Relaxed structures: F-43m CuI(110) on R-3m CuInO2(01-12)

3 cells of CuI(110) on 4 of CuInO2(01-12), with [001] along [01-1-1]; the film is strained by +3.9% and +1.8% in the plane and −2.1% along its normal. The learned potential PET-MAD placed the film on the substrate, for up to three pairs of terminations. DFT then relaxed up to 6 Å on each side of the interface, with the rest of the substrate held and the rest of the film rigid, and the same atoms of each slab alone.

The interface (63 Cu, 27 I, 36 In and 72 O atoms), relaxed in r2SCAN+rVV10:
198
Lattice="0 6.0915 0 -13.1971 0 0 0 0 56" pbc="T T F"
O -9.898 0.641 7.453
O -6.599 0.641 7.453
O -3.299 0.641 7.453
O 0 0.641 7.453
Cu -9.897 5.005 8.049
Cu -6.598 5.005 8.049
Cu -3.299 5.005 8.049
Cu 0.001 5.005 8.049
In -11.548 1.771 8.054
In -8.248 1.771 8.054
In -4.949 1.771 8.054
In -1.65 1.771 8.054
O -9.897 3.211 8.476
O -6.598 3.211 8.476
O -3.299 3.211 8.476
O 0.001 3.211 8.476
O -11.548 1.597 10.201
O -8.248 1.597 10.201
O -4.949 1.597 10.201
O -1.65 1.597 10.201
In -9.898 2.924 10.664
In -6.599 2.924 10.664
In -3.3 2.924 10.664
In 0 2.924 10.664
Cu -11.545 5.954 10.764
Cu -8.246 5.954 10.764
Cu -4.947 5.954 10.764
Cu -1.647 5.954 10.764
O -11.548 4.205 11.259
O -8.248 4.205 11.259
O -4.949 4.205 11.259
O -1.65 4.205 11.259
O -9.898 2.47 12.812
O -6.599 2.47 12.812
O -3.299 2.47 12.812
O 0 2.47 12.812
Cu -9.898 0.731 13.384
Cu -6.599 0.731 13.384
Cu -3.299 0.731 13.384
Cu 0 0.731 13.384
In -11.547 3.776 13.384
In -8.248 3.776 13.384
In -4.949 3.776 13.384
In -1.65 3.776 13.384
O -9.898 5.083 13.957
O -6.599 5.083 13.957
O -3.299 5.083 13.957
O 0 5.083 13.957
O -11.547 3.364 15.526
O -8.248 3.364 15.526
O -4.949 3.364 15.526
O -1.65 3.364 15.526
Cu -11.547 1.624 16.098
Cu -8.248 1.624 16.098
Cu -4.949 1.624 16.098
Cu -1.65 1.624 16.098
In -9.898 4.67 16.098
In -6.599 4.67 16.098
In -3.299 4.67 16.098
In 0 4.67 16.098
O -11.547 5.976 16.671
O -8.248 5.976 16.671
O -4.949 5.976 16.671
O -1.65 5.976 16.671
O -9.898 4.257 18.24
O -6.599 4.257 18.24
O -3.299 4.257 18.24
O 0 4.257 18.24
Cu -9.898 2.518 18.812
Cu -6.599 2.518 18.812
Cu -3.299 2.518 18.812
Cu 0 2.518 18.812
In -11.547 5.563 18.812
In -8.248 5.563 18.812
In -4.949 5.563 18.812
In -1.65 5.563 18.812
O -9.898 0.778 19.385
O -6.599 0.778 19.385
O -3.299 0.778 19.385
O 0 0.778 19.385
O -11.547 5.151 20.954
O -8.248 5.151 20.954
O -4.949 5.151 20.954
O -1.65 5.151 20.954
In -9.898 0.365 21.526
In -6.599 0.365 21.526
In -3.299 0.365 21.526
In 0 0.365 21.526
Cu -11.547 3.411 21.526
Cu -8.248 3.411 21.526
Cu -4.949 3.411 21.526
Cu -1.65 3.411 21.526
O -11.547 1.672 22.099
O -8.248 1.672 22.099
O -4.949 1.672 22.099
O -1.65 1.672 22.099
O -9.898 6.044 23.668
O -6.599 6.044 23.668
O -3.299 6.044 23.668
O 0 6.044 23.668
In -11.547 1.259 24.24
In -8.248 1.259 24.24
In -4.949 1.259 24.24
In -1.65 1.259 24.24
Cu -9.898 4.304 24.24
Cu -6.599 4.304 24.24
Cu -3.299 4.304 24.24
Cu 0 4.304 24.24
O -9.898 2.565 24.813
O -6.599 2.565 24.813
O -3.299 2.565 24.813
O 0 2.565 24.813
O -11.566 0.841 26.377
O -8.248 0.833 26.352
O -4.93 0.841 26.377
O -1.65 0.862 26.399
In -9.902 2.141 26.925
In -6.595 2.14 26.925
Cu -8.249 5.198 26.94
In -3.299 2.179 26.96
In -0.001 2.178 26.96
Cu -11.562 5.207 26.991
Cu -4.933 5.207 26.992
Cu -1.651 5.235 27.053
O -8.248 3.448 27.45
O -11.539 3.457 27.532
O -4.959 3.457 27.532
O -1.65 3.474 27.584
O -9.848 1.638 29.011
O -6.649 1.638 29.011
O -13.166 1.702 29.087
O -3.332 1.702 29.087
Cu -13.151 5.963 29.421
Cu -3.345 5.962 29.419
Cu -9.732 5.926 29.487
Cu -6.766 5.926 29.488
In -8.249 3.026 29.574
In -11.496 3.011 29.674
In -5.002 3.01 29.673
In -1.65 3.037 29.724
O -9.851 4.223 30.186
O -6.647 4.222 30.186
O -13.149 4.279 30.244
O -3.349 4.279 30.244
Cu -8.249 6.078 31.642
Cu -3.712 5.524 31.849
Cu -12.805 5.524 31.853
I -10.662 1.141 32.137
I -5.837 1.141 32.137
I -1.652 1.185 32.136
I -8.251 4.289 33.825
Cu -10.42 2.841 34.107
Cu -6.08 2.843 34.109
I -12.661 4.217 34.083
I -3.84 4.217 34.082
Cu -1.652 2.8 34.18
Cu -8.254 5.742 36.014
I -10.417 1.182 36.128
I -6.092 1.182 36.128
Cu -12.62 5.857 36.117
Cu -3.889 5.857 36.116
I -1.656 1.15 36.17
Cu -10.456 2.79 38.178
Cu -6.057 2.79 38.178
Cu -1.658 2.79 38.178
I -12.655 4.242 38.178
I -8.256 4.242 38.178
I -3.857 4.242 38.178
I -10.455 1.196 40.25
I -6.056 1.196 40.25
I -1.657 1.196 40.25
Cu -12.655 5.836 40.25
Cu -8.257 5.836 40.25
Cu -3.857 5.836 40.25
Cu -10.456 2.79 42.322
Cu -6.057 2.79 42.322
Cu -1.658 2.79 42.322
I -12.655 4.242 42.322
I -8.256 4.242 42.322
I -3.857 4.242 42.322
I -10.45 1.124 44.326
I -6.051 1.124 44.326
I -1.652 1.124 44.326
Cu -12.646 5.799 44.514
Cu -8.248 5.799 44.514
Cu -3.848 5.799 44.514
I -12.639 4.069 46.429
I -8.24 4.069 46.429
I -3.841 4.069 46.429
Cu -10.431 2.566 46.501
Cu -6.032 2.566 46.501
Cu -1.633 2.566 46.501
Cu -12.66 0.319 47.481
Cu -8.261 0.319 47.481
Cu -3.862 0.319 47.481
I -10.459 1.063 48.562
I -6.06 1.063 48.562
I -1.661 1.063 48.562

The strained slab of F-43m CuI(110) alone (27 Cu and 27 I atoms), relaxed in r2SCAN+rVV10:
54
Lattice="0 6.0915 0 -13.1971 0 0 0 0 30.24" pbc="T T F"
I -10.204 0.958 6.839
I -5.81 0.96 6.835
I -1.407 0.957 6.835
Cu -12.366 0.293 8.048
Cu -7.97 0.282 8.036
Cu -3.575 0.276 8.025
Cu -2.103 2.349 8.833
Cu -10.887 2.383 8.822
Cu -6.485 2.376 8.826
I -12.868 3.99 8.91
I -8.467 3.988 8.919
I -4.069 3.982 8.918
Cu -12.615 5.754 10.752
Cu -8.223 5.756 10.761
Cu -3.825 5.76 10.75
I -10.46 1.079 11.04
I -6.061 1.077 11.041
I -1.659 1.074 11.046
Cu -10.464 2.775 13.021
Cu -6.065 2.775 13.021
Cu -1.666 2.775 13.021
I -12.663 4.226 13.021
I -8.264 4.226 13.021
I -3.865 4.226 13.021
I -10.463 1.18 15.093
I -6.064 1.18 15.093
I -1.665 1.18 15.093
Cu -12.663 5.821 15.093
Cu -8.264 5.821 15.093
Cu -3.865 5.821 15.093
Cu -10.464 2.775 17.165
Cu -6.065 2.775 17.165
Cu -1.666 2.775 17.165
I -12.663 4.226 17.165
I -8.264 4.226 17.165
I -3.865 4.226 17.165
I -10.458 1.109 19.169
I -6.059 1.109 19.169
I -1.66 1.109 19.169
Cu -12.654 5.784 19.357
Cu -8.255 5.784 19.357
Cu -3.856 5.784 19.357
Cu -10.439 2.55 21.344
Cu -6.04 2.55 21.344
Cu -1.641 2.55 21.344
I -12.647 4.053 21.272
I -8.248 4.053 21.272
I -3.849 4.053 21.272
Cu -12.668 0.304 22.324
Cu -8.269 0.304 22.324
Cu -3.87 0.304 22.324
I -10.467 1.048 23.405
I -6.068 1.048 23.405
I -1.669 1.048 23.405
